Relaxed structures: CaAg2C2O6

In CaAg2C2O6, one Ag atom in 8 was replaced by Na or Pb. All runs used one cell of 44 atoms, in which the atoms and the lattice relaxed.

CaAg2C2O6 (R-3), relaxed in r2SCAN (VASP):
{"group": "R-3", "cell": {"a": 5.193, "c": 17.725}, "sites": [["Ag", "6c", 0, 0, 0.1986], ["C", "6c", 0, 0, 0.4145], ["Ca", "3a", 0, 0, 0], ["O", "18f", 0.0535, 0.2712, 0.5853]]}

CaAg2C2O6 (R-3), relaxed in PBEsol (VASP):
{"group": "R-3", "cell": {"a": 5.161, "c": 17.623}, "sites": [["Ag", "6c", 0, 0, 0.1985], ["C", "6c", 0, 0, 0.4145], ["Ca", "3a", 0, 0, 0], ["O", "18f", 0.0482, 0.7766, 0.5854]]}

CaAg2C2O6 (R-3), relaxed in BLYP+D3(BJ) (SIESTA):
{"group": "R-3", "cell": {"a": 5.272, "c": 17.499}, "sites": [["Ag", "6c", 0, 0, 0.2033], ["C", "6c", 0, 0, 0.4146], ["Ca", "3a", 0, 0, 0], ["O", "18f", 0.0594, 0.4522, 0.2519]]}

Na substituting for Ag in CaAg2C2O6 (R-3), 1 in 8, relaxed in r2SCAN (VASP):
{"group": "R3", "cell": {"a": 10.365, "c": 17.703}, "sites": [["Ag", "3a", 0, 0, 0.7982], ["Ag", "9b", 0.1654, 0.3359, 0.5317], ["Ag", "9b", 0.1693, 0.8267, 0.134], ["C", "3a", 0, 0, 0.414], ["C", "3a", 0, 0, 0.5844], ["C", "9b", 0.1659, 0.3378, 0.7493], ["C", "9b", 0.1672, 0.8303, 0.9192], ["Ca", "3a", 0, 0, 0.9989], ["Ca", "9b", 0.1651, 0.8306, 0.3325], ["Na", "3a", 0, 0, 0.1921], ["O", "9b", 0.0232, 0.6305, 0.4126], ["O", "9b", 0.0297, 0.2286, 0.7495], ["O", "9b", 0.0328, 0.1376, 0.4144], ["O", "9b", 0.057, 0.8561, 0.9189], ["O", "9b", 0.0585, 0.3606, 0.9207], ["O", "9b", 0.1352, 0.1101, 0.5842], ["O", "9b", 0.1441, 0.6963, 0.9174], ["O", "9b", 0.1927, 0.053, 0.0863]]}

Na substituting for Ag in CaAg2C2O6 (R-3), 1 in 8, relaxed in PBEsol (VASP):
{"group": "R3", "cell": {"a": 10.309, "c": 17.607}, "sites": [["Ag", "3a", 0, 0, 0.7987], ["Ag", "9b", 0.1623, 0.3358, 0.5316], ["Ag", "9b", 0.1696, 0.825, 0.1344], ["C", "3a", 0, 0, 0.4129], ["C", "3a", 0, 0, 0.5833], ["C", "9b", 0.1641, 0.8284, 0.9196], ["C", "9b", 0.1655, 0.3383, 0.7495], ["Ca", "3a", 0, 0, 0.9989], ["Ca", "9b", 0.1663, 0.8304, 0.3326], ["Na", "3a", 0, 0, 0.1921], ["O", "9b", 0.0196, 0.6295, 0.4117], ["O", "9b", 0.0291, 0.2259, 0.7505], ["O", "9b", 0.0299, 0.1377, 0.4133], ["O", "9b", 0.0521, 0.8532, 0.9185], ["O", "9b", 0.0586, 0.3582, 0.9225], ["O", "9b", 0.1352, 0.113, 0.5832], ["O", "9b", 0.1422, 0.6939, 0.9174], ["O", "9b", 0.1899, 0.4743, 0.7533]]}

Na substituting for Ag in CaAg2C2O6 (R-3), 1 in 8, relaxed in BLYP+D3(BJ) (SIESTA):
{"group": "R3", "cell": {"a": 10.496, "c": 17.521}, "sites": [["Ag", "3a", 0, 0, 0.7929], ["Ag", "9b", 0.1672, 0.3363, 0.5359], ["Ag", "9b", 0.1686, 0.829, 0.1306], ["C", "3a", 0, 0, 0.4145], ["C", "3a", 0, 0, 0.5852], ["C", "9b", 0.1665, 0.3373, 0.7491], ["C", "9b", 0.1692, 0.339, 0.9192], ["Ca", "3a", 0, 0, 0.9975], ["Ca", "9b", 0.0005, 0.5026, 0.9991], ["Na", "3a", 0, 0, 0.1934], ["O", "9b", 0.0273, 0.6336, 0.4136], ["O", "9b", 0.0285, 0.23, 0.7488], ["O", "9b", 0.0338, 0.1386, 0.4149], ["O", "9b", 0.0581, 0.3641, 0.9194], ["O", "9b", 0.0601, 0.8583, 0.9196], ["O", "9b", 0.1368, 0.109, 0.5851], ["O", "9b", 0.1459, 0.6959, 0.9178], ["O", "9b", 0.1912, 0.0559, 0.0857]]}

Pb substituting for Ag in CaAg2C2O6 (R-3), 1 in 8, spin-polarized, relaxed in r2SCAN (VASP):
{"group": "R3", "cell": {"a": 10.077, "c": 19.268}, "sites": [["Ag", "3a", 0, 0, 0.8021], ["Ag", "9b", 0.1435, 0.3581, 0.1376], ["Ag", "9b", 0.1855, 0.8143, 0.531], ["C", "3a", 0, 0, 0.3923], ["C", "3a", 0, 0, 0.5652], ["C", "9b", 0.0054, 0.5336, 0.4114], ["C", "9b", 0.169, 0.825, 0.9355], ["Ca", "3a", 0, 0, 0.0116], ["Ca", "9b", 0.177, 0.8123, 0.3331], ["O", "9b", 0.0054, 0.6908, 0.7668], ["O", "9b", 0.0244, 0.1387, 0.3924], ["O", "9b", 0.052, 0.8359, 0.9527], ["O", "9b", 0.0566, 0.3577, 0.923], ["O", "9b", 0.086, 0.2125, 0.7123], ["O", "9b", 0.1401, 0.1128, 0.5655], ["O", "9b", 0.1511, 0.6886, 0.9297], ["O", "9b", 0.1923, 0.4536, 0.7536], ["Pb", "3a", 0, 0, 0.1952]]}

Pb substituting for Ag in CaAg2C2O6 (R-3), 1 in 8, spin-polarized, relaxed in PBEsol (VASP):
{"group": "R3", "cell": {"a": 10.019, "c": 19.088}, "sites": [["Ag", "3a", 0, 0, 0.802], ["Ag", "9b", 0.1408, 0.3567, 0.1373], ["Ag", "9b", 0.1842, 0.3713, 0.5298], ["C", "3a", 0, 0, 0.3928], ["C", "3a", 0, 0, 0.5642], ["C", "9b", 0.0048, 0.5347, 0.4119], ["C", "9b", 0.1675, 0.8243, 0.9356], ["Ca", "3a", 0, 0, 0.0099], ["Ca", "9b", 0.1784, 0.8134, 0.3335], ["O", "9b", 0.0041, 0.6875, 0.7679], ["O", "9b", 0.0239, 0.1396, 0.3928], ["O", "9b", 0.0472, 0.8325, 0.9515], ["O", "9b", 0.0543, 0.3542, 0.9234], ["O", "9b", 0.0874, 0.2112, 0.7127], ["O", "9b", 0.1411, 0.1143, 0.5645], ["O", "9b", 0.1531, 0.6883, 0.9312], ["O", "9b", 0.1929, 0.4549, 0.7535], ["Pb", "3a", 0, 0, 0.194]]}

Pb substituting for Ag in CaAg2C2O6 (R-3), 1 in 8, spin-polarized, relaxed in BLYP+D3(BJ) (SIESTA):
{"group": "R3", "cell": {"a": 10.32, "c": 18.703}, "sites": [["Ag", "3a", 0, 0, 0.809], ["Ag", "9b", 0.1441, 0.3568, 0.1338], ["Ag", "9b", 0.1799, 0.3634, 0.5331], ["C", "3a", 0, 0, 0.3932], ["C", "3a", 0, 0, 0.5678], ["C", "9b", 0.0014, 0.5298, 0.4123], ["C", "9b", 0.1686, 0.8287, 0.9327], ["Ca", "3a", 0, 0, 0.0114], ["Ca", "9b", 0.1789, 0.8135, 0.3346], ["O", "9b", 0.007, 0.6888, 0.7633], ["O", "9b", 0.0316, 0.1403, 0.3931], ["O", "9b", 0.0592, 0.8551, 0.9443], ["O", "9b", 0.0617, 0.3685, 0.9222], ["O", "9b", 0.0787, 0.2156, 0.7174], ["O", "9b", 0.1377, 0.6886, 0.9293], ["O", "9b", 0.1388, 0.113, 0.5681], ["O", "9b", 0.198, 0.4601, 0.7555], ["Pb", "3a", 0, 0, 0.1997]]}
